Relaxed structures: Pmc21 AlInN2(100) [wurtzite (11-20)] on I-42d CuGaS2(101)

2 cells of AlInN2(100) on 2 of CuGaS2(101), with [001] along [010]; the film is strained by +1.8% and −1.2% in the plane and −0.2% along its normal. The learned potential PET-MAD placed the film on the substrate, for up to three pairs of terminations. DFT then relaxed up to 6 Å on each side of the interface, with the rest of the substrate held and the rest of the film rigid, and the same atoms of each slab alone.

The strained slab of Pmc21 AlInN2(100) [wurtzite (11-20)] alone (24 Al, 24 In and 48 N atoms), relaxed in r2SCAN+rVV10:
96
Lattice="5.3055 0 0 0 11.7306 0 0 0 32" pbc="T T F"
N 1.781 4.128 6.999
N 4.434 5.726 6.999
N 1.781 9.993 6.999
N 4.434 11.591 6.999
Al 3.528 4.214 7.314
Al 0.876 5.64 7.314
Al 3.528 10.079 7.314
Al 0.876 11.505 7.314
In 3.64 1.011 8.585
In 0.988 2.977 8.585
In 3.64 6.877 8.585
In 0.988 8.843 8.585
N 1.468 0.883 8.706
N 4.121 3.106 8.707
N 1.468 6.749 8.706
N 4.121 8.971 8.707
Al 3.593 4.005 10.339
N 1.712 4.127 10.292
N 4.364 5.728 10.292
Al 0.94 5.849 10.338
Al 3.593 9.87 10.339
N 1.712 9.992 10.292
N 4.364 11.593 10.292
Al 0.94 11.715 10.338
N 1.436 0.897 11.945
In 3.612 0.981 11.945
In 0.96 3.009 11.945
N 4.092 3.092 11.946
N 1.436 6.763 11.945
In 3.612 6.846 11.945
In 0.96 8.875 11.945
N 4.092 8.957 11.946
Al 0.944 0 13.586
Al 3.599 3.989 13.586
N 1.725 4.137 13.585
N 4.375 5.719 13.586
Al 0.944 5.865 13.586
Al 3.599 9.855 13.586
N 1.725 10.002 13.585
N 4.375 11.584 13.586
N 1.436 0.897 15.225
In 3.612 0.981 15.226
In 0.96 3.009 15.226
N 4.092 3.092 15.226
N 1.436 6.763 15.225
In 3.612 6.846 15.226
In 0.96 8.875 15.226
N 4.092 8.957 15.226
Al 0.944 0 16.866
Al 3.599 3.989 16.866
N 1.725 4.137 16.866
N 4.375 5.719 16.866
Al 0.944 5.865 16.866
Al 3.599 9.855 16.866
N 1.725 10.002 16.866
N 4.375 11.584 16.866
N 1.436 0.897 18.505
In 3.612 0.981 18.506
In 0.96 3.009 18.506
N 4.092 3.092 18.507
N 1.436 6.763 18.505
In 3.612 6.846 18.506
In 0.96 8.875 18.506
N 4.092 8.957 18.507
Al 0.944 0 20.146
Al 3.599 3.989 20.146
N 1.725 4.137 20.146
N 4.375 5.719 20.146
Al 0.944 5.865 20.146
Al 3.599 9.855 20.146
N 1.725 10.002 20.146
N 4.375 11.584 20.146
N 1.447 0.887 21.773
In 3.628 0.978 21.78
In 0.976 3.012 21.78
N 4.101 3.104 21.775
N 1.447 6.753 21.773
In 3.628 6.843 21.78
In 0.976 8.878 21.78
N 4.101 8.969 21.775
Al 0.966 0.008 23.438
Al 3.62 3.985 23.438
Al 0.966 5.873 23.438
Al 3.62 9.85 23.438
N 1.746 4.157 23.454
N 4.397 5.702 23.456
N 1.746 10.023 23.454
N 4.397 11.567 23.456
N 1.498 0.923 24.985
In 3.558 1.073 24.954
In 0.904 2.921 24.951
N 4.151 3.072 24.988
N 1.498 6.788 24.985
In 3.558 6.939 24.954
In 0.904 8.786 24.951
N 4.151 8.937 24.988

The interface (24 Al, 20 Cu, 20 Ga, 24 In, 48 N and 40 S atoms), relaxed in r2SCAN+rVV10:
176
Lattice="5.3055 0 0 0 11.7306 0 0 0 56" pbc="T T F"
S 3.659 1.563 6.843
S 1.006 7.428 6.843
Cu 5.232 0.267 7.397
Cu 2.58 6.132 7.397
Cu 5.001 2.854 8.05
Cu 2.348 8.719 8.05
S 4.074 4.95 8.35
S 1.421 10.816 8.35
Ga 2.738 0.956 8.801
Ga 0.085 6.821 8.801
S 1.361 2.685 9.506
S 4.013 8.55 9.506
Ga 2.645 4.486 10.095
Ga 5.298 10.351 10.095
S 3.971 0.38 10.68
S 1.318 6.245 10.68
Cu 0.001 2.138 11.257
Cu 2.654 8.004 11.257
S 3.982 3.899 11.857
S 1.329 9.764 11.857
Cu 0 5.665 12.448
Cu 2.653 11.53 12.448
S 1.326 1.565 13.037
S 3.979 7.43 13.037
Ga 2.653 3.332 13.631
Ga 0 9.197 13.631
S 1.324 5.098 14.223
S 3.977 10.964 14.223
Ga 0 0.999 14.814
Ga 2.653 6.865 14.814
S 3.979 2.767 15.408
S 1.326 8.632 15.408
Cu 0 4.532 15.997
Cu 2.653 10.397 15.997
S 1.329 0.433 16.588
S 3.982 6.298 16.588
Cu 2.653 2.199 17.18
Cu 0 8.065 17.18
S 1.326 3.964 17.769
S 3.979 9.83 17.769
Ga 2.653 5.732 18.363
Ga 0 11.597 18.363
S 3.977 1.633 18.954
S 1.324 7.498 18.954
Ga 0 3.399 19.546
Ga 2.653 9.264 19.546
S 3.979 5.166 20.14
S 1.326 11.032 20.14
Cu 2.653 1.066 20.729
Cu 0 6.931 20.729
S 1.329 2.832 21.32
S 3.982 8.698 21.32
Cu 2.653 4.599 21.912
Cu 0 10.464 21.912
S 3.979 0.499 22.501
S 1.326 6.364 22.501
Ga 0 2.266 23.095
Ga 2.653 8.131 23.095
S 3.977 4.032 23.686
S 1.324 9.898 23.686
Ga 5.292 5.826 24.238
Ga 2.637 11.666 24.272
S 3.989 7.596 24.841
S 1.281 1.665 24.921
Cu 2.558 3.455 25.312
Cu 5.27 9.379 25.474
S 1.384 5.264 25.931
S 3.91 11.123 26.07
Cu 2.624 7.07 26.582
Cu 5.246 1.136 26.675
S 1.261 8.751 27.237
Ga 5.259 4.816 27.62
S 4.061 2.86 27.665
Ga 2.542 10.534 27.8
S 3.999 6.517 28.285
S 1.08 0.391 28.575
Ga 0.063 8.169 29.12
S 1.46 4.491 29.319
Ga 0.297 2.549 29.406
S 3.776 9.712 29.504
N 0.565 7.856 30.97
In 5.242 11.579 31.008
In 0.016 5.707 31.101
In 2.711 7.843 31.069
N 0.421 2.01 31.209
In 2.591 1.984 31.276
N 3.205 0.075 31.419
N 3.302 5.911 31.482
N 0.767 10.496 32.647
Al 5.289 8.79 32.684
N 3.428 9.007 32.715
Al 5.262 2.965 32.816
N 3.405 3.174 32.788
N 0.79 4.641 32.778
Al 2.638 10.72 32.78
Al 2.651 4.897 32.851
N 0.469 7.918 34.342
In 5.276 11.597 34.348
In 2.638 1.928 34.406
N 0.452 2.008 34.398
In 5.281 5.791 34.395
In 2.663 7.832 34.352
N 3.116 5.722 34.508
N 3.1 11.546 34.461
Al 5.254 2.907 36.041
N 3.38 3.055 36.041
N 0.724 4.637 36.042
Al 2.599 4.783 36.041
Al 5.254 8.772 36.041
N 3.38 8.92 36.041
N 0.724 10.502 36.042
Al 2.599 10.648 36.041
In 2.615 1.927 37.681
N 0.442 2.01 37.682
N 3.091 5.68 37.681
In 5.267 5.764 37.681
In 2.615 7.792 37.681
N 0.442 7.875 37.682
N 3.091 11.546 37.681
In 5.267 11.63 37.681
Al 5.254 2.907 39.322
N 3.38 3.055 39.321
N 0.724 4.637 39.322
Al 2.599 4.783 39.322
Al 5.254 8.772 39.322
N 3.38 8.92 39.321
N 0.724 10.502 39.322
Al 2.599 10.648 39.322
In 2.615 1.927 40.962
N 0.442 2.01 40.962
N 3.091 5.68 40.961
In 5.267 5.764 40.962
In 2.615 7.792 40.962
N 0.442 7.875 40.962
N 3.091 11.546 40.961
In 5.267 11.63 40.962
Al 5.254 2.907 42.602
N 3.38 3.055 42.602
N 0.724 4.637 42.602
Al 2.599 4.783 42.602
Al 5.254 8.772 42.602
N 3.38 8.92 42.602
N 0.724 10.502 42.602
Al 2.599 10.648 42.602
In 2.615 1.927 44.242
N 0.442 2.01 44.243
N 3.091 5.68 44.241
In 5.267 5.764 44.242
In 2.615 7.792 44.242
N 0.442 7.875 44.243
N 3.091 11.546 44.241
In 5.267 11.63 44.242
Al 5.246 2.923 45.845
Al 2.593 4.769 45.844
Al 5.246 8.789 45.845
Al 2.593 10.635 45.844
N 3.365 3.043 45.893
N 0.711 4.65 45.894
N 3.365 8.909 45.893
N 0.711 10.515 45.894
N 0.477 2.02 47.478
N 3.128 5.674 47.477
N 0.477 7.885 47.478
N 3.128 11.539 47.477
In 2.646 1.896 47.601
In 5.299 5.798 47.601
In 2.646 7.762 47.601
In 5.299 11.663 47.601
Al 5.191 3.135 48.858
Al 2.538 4.559 48.856
Al 5.191 9 48.858
Al 2.538 10.425 48.856
N 3.446 3.051 49.174
N 0.792 4.644 49.176
N 3.446 8.917 49.174
N 0.792 10.509 49.176

The strained slab of Pmc21 AlInN2(100) [wurtzite (11-20)] alone (24 Al, 24 In and 48 N atoms), relaxed in r2SCAN+rVV10:
96
Lattice="5.3055 0 0 0 11.7306 0 0 0 32" pbc="T T F"
In 2.563 1.859 7.024
N 0.494 1.98 7.017
N 3.147 5.72 7.015
In 5.216 5.842 7.023
In 2.563 7.725 7.024
N 0.494 7.846 7.017
N 3.147 11.586 7.015
In 5.216 11.707 7.023
N 3.399 3.085 8.54
N 0.746 4.617 8.54
N 3.399 8.95 8.54
N 0.746 10.483 8.54
Al 5.273 2.902 8.559
Al 2.62 4.8 8.559
Al 5.273 8.767 8.559
Al 2.62 10.666 8.559
In 2.625 1.94 10.207
N 0.444 2.027 10.233
N 3.096 5.676 10.232
In 5.277 5.764 10.206
In 2.625 7.805 10.207
N 0.444 7.893 10.233
N 3.096 11.541 10.232
In 5.277 11.629 10.206
Al 5.248 2.914 11.854
N 3.374 3.062 11.854
N 0.718 4.644 11.854
Al 2.593 4.79 11.854
Al 5.248 8.779 11.854
N 3.374 8.927 11.854
N 0.718 10.509 11.854
Al 2.593 10.655 11.854
In 2.609 1.934 13.494
N 0.435 2.017 13.495
N 3.085 5.687 13.493
In 5.261 5.771 13.494
In 2.609 7.799 13.494
N 0.435 7.882 13.495
N 3.085 11.553 13.493
In 5.261 11.636 13.494
Al 5.248 2.914 15.134
N 3.374 3.062 15.134
N 0.718 4.644 15.134
Al 2.593 4.79 15.134
Al 5.248 8.779 15.134
N 3.374 8.927 15.134
N 0.718 10.509 15.134
Al 2.593 10.655 15.134
In 2.609 1.934 16.774
N 0.435 2.017 16.775
N 3.085 5.687 16.773
In 5.261 5.771 16.774
In 2.609 7.799 16.774
N 0.435 7.882 16.775
N 3.085 11.553 16.773
In 5.261 11.636 16.774
Al 5.248 2.914 18.414
N 3.374 3.062 18.414
N 0.718 4.644 18.414
Al 2.593 4.79 18.414
Al 5.248 8.779 18.414
N 3.374 8.927 18.414
N 0.718 10.509 18.414
Al 2.593 10.655 18.414
In 2.609 1.934 20.054
N 0.435 2.017 20.055
N 3.085 5.687 20.053
In 5.261 5.771 20.054
In 2.609 7.799 20.054
N 0.435 7.882 20.055
N 3.085 11.553 20.053
In 5.261 11.636 20.054
Al 5.24 2.93 21.657
N 3.359 3.05 21.706
N 0.705 4.657 21.706
Al 2.587 4.776 21.656
Al 5.24 8.796 21.657
N 3.359 8.916 21.706
N 0.705 10.522 21.706
Al 2.587 10.642 21.656
N 0.471 2.027 23.29
N 3.122 5.681 23.289
N 0.471 7.892 23.29
N 3.122 11.546 23.289
In 2.64 1.903 23.413
In 5.293 5.804 23.413
In 2.64 7.769 23.413
In 5.293 11.67 23.413
Al 5.185 3.142 24.67
Al 2.531 4.566 24.669
Al 5.185 9.007 24.67
Al 2.531 10.432 24.669
N 3.439 3.058 24.986
N 0.786 4.651 24.988
N 3.439 8.924 24.986
N 0.786 10.516 24.988

The interface (24 Al, 20 Cu, 20 Ga, 24 In, 48 N and 40 S atoms), relaxed in r2SCAN+rVV10:
176
Lattice="5.3055 0 0 0 11.7306 0 0 0 56" pbc="T T F"
S 3.659 1.563 6.986
S 1.006 7.428 6.986
Cu 5.232 0.267 7.54
Cu 2.58 6.132 7.54
Cu 5.001 2.854 8.192
Cu 2.348 8.719 8.192
S 4.074 4.95 8.492
S 1.421 10.816 8.492
Ga 2.738 0.956 8.943
Ga 0.085 6.821 8.943
S 1.361 2.685 9.649
S 4.013 8.55 9.649
Ga 2.645 4.486 10.238
Ga 5.298 10.351 10.238
S 3.971 0.38 10.822
S 1.318 6.245 10.822
Cu 0.001 2.138 11.4
Cu 2.654 8.004 11.4
S 3.982 3.899 11.999
S 1.329 9.764 11.999
Cu 0 5.665 12.591
Cu 2.653 11.53 12.591
S 1.326 1.565 13.18
S 3.979 7.43 13.18
Ga 2.653 3.332 13.773
Ga 0 9.197 13.773
S 1.324 5.098 14.365
S 3.977 10.964 14.365
Ga 0 0.999 14.956
Ga 2.653 6.865 14.956
S 3.979 2.767 15.55
S 1.326 8.632 15.55
Cu 0 4.532 16.139
Cu 2.653 10.397 16.139
S 1.329 0.433 16.731
S 3.982 6.298 16.731
Cu 2.653 2.199 17.322
Cu 0 8.065 17.322
S 1.326 3.964 17.912
S 3.979 9.83 17.912
Ga 2.653 5.732 18.505
Ga 0 11.597 18.505
S 3.977 1.633 19.097
S 1.324 7.498 19.097
Ga 0 3.399 19.688
Ga 2.653 9.264 19.688
S 3.979 5.166 20.282
S 1.326 11.032 20.282
Cu 2.653 1.066 20.871
Cu 0 6.931 20.871
S 1.329 2.832 21.463
S 3.982 8.698 21.463
Cu 2.653 4.599 22.054
Cu 0 10.464 22.054
S 3.979 0.499 22.644
S 1.326 6.364 22.644
Ga 0 2.266 23.237
Ga 2.653 8.131 23.237
S 3.977 4.032 23.829
S 1.324 9.898 23.829
Ga 0.011 5.791 24.392
Ga 2.638 11.673 24.436
S 4.02 7.589 24.942
S 1.3 1.691 25.081
Cu 5.292 9.364 25.587
Cu 2.737 3.404 25.681
S 1.316 5.161 26.121
S 4.025 11.144 26.196
Cu 2.59 6.974 26.586
Cu 5.282 1.188 26.946
S 1.425 8.801 27.253
S 3.867 2.854 27.647
Ga 5.114 4.802 27.85
Ga 2.813 10.431 27.968
S 4.083 6.679 28.267
S 1.324 0.357 28.684
Ga 0.414 8.089 29.136
Ga 2.076 2.508 29.233
S 1.403 4.69 29.454
S 4.124 9.684 29.702
N 1.427 7.806 30.803
Al 0.794 0.443 31.141
N 4.33 0.623 31.134
N 1.738 2.079 31.112
Al 3.289 7.964 31.123
N 4.2 6.411 31.213
Al 0.655 6.128 31.256
Al 3.47 2.05 31.617
In 0.699 8.991 32.557
In 3.468 11.03 32.583
N 1.276 11.121 32.647
In 0.811 3.222 32.7
In 3.406 5.266 32.718
N 3.82 8.929 32.728
N 1.251 5.302 32.823
N 3.968 3.187 32.922
Al 0.74 0.292 34.332
N 4.162 0.44 34.328
N 1.523 2.019 34.333
N 1.469 7.941 34.293
Al 3.401 2.162 34.45
Al 0.703 6.217 34.404
N 4.144 6.363 34.412
Al 3.357 8.067 34.37
N 3.873 3.089 36
In 0.743 3.173 36.001
In 3.397 5.201 36.001
N 1.224 5.284 36.001
In 0.743 9.038 36.001
N 3.873 8.954 36
N 1.224 11.149 36.001
In 3.397 11.066 36.001
Al 0.731 0.316 37.641
N 4.162 0.463 37.64
N 1.506 2.045 37.641
Al 3.381 2.192 37.641
Al 0.731 6.181 37.641
N 4.162 6.329 37.64
N 1.506 7.91 37.641
Al 3.381 8.057 37.641
N 3.873 3.089 39.28
In 0.743 3.173 39.281
In 3.397 5.201 39.281
N 1.224 5.284 39.282
In 0.743 9.038 39.281
N 3.873 8.954 39.28
N 1.224 11.149 39.282
In 3.397 11.066 39.281
Al 0.731 0.316 40.921
N 4.162 0.463 40.92
N 1.506 2.045 40.921
Al 3.381 2.192 40.921
Al 0.731 6.181 40.921
N 4.162 6.329 40.92
N 1.506 7.91 40.921
Al 3.381 8.057 40.921
N 3.873 3.089 42.56
In 0.743 3.173 42.561
In 3.397 5.201 42.561
N 1.224 5.284 42.562
In 0.743 9.038 42.561
N 3.873 8.954 42.56
N 1.224 11.149 42.562
In 3.397 11.066 42.561
Al 0.731 0.316 44.201
N 4.162 0.463 44.201
N 1.506 2.045 44.201
Al 3.381 2.192 44.201
Al 0.731 6.181 44.201
N 4.162 6.329 44.201
N 1.506 7.91 44.201
Al 3.381 8.057 44.201
N 3.884 3.079 45.828
In 0.759 3.17 45.836
In 3.413 5.204 45.835
N 1.233 5.295 45.83
N 3.884 8.944 45.828
In 0.759 9.035 45.836
In 3.413 11.069 45.835
N 1.233 11.161 45.83
Al 0.751 0.311 47.493
N 4.183 0.483 47.509
N 1.529 2.028 47.511
Al 3.403 2.2 47.493
Al 0.751 6.176 47.493
N 4.183 6.349 47.509
N 1.529 7.893 47.511
Al 3.403 8.065 47.493
N 3.935 3.115 49.04
In 0.69 3.265 49.009
In 3.341 5.112 49.006
N 1.283 5.264 49.043
N 3.935 8.98 49.04
In 0.69 9.13 49.009
In 3.341 10.978 49.006
N 1.283 11.129 49.043
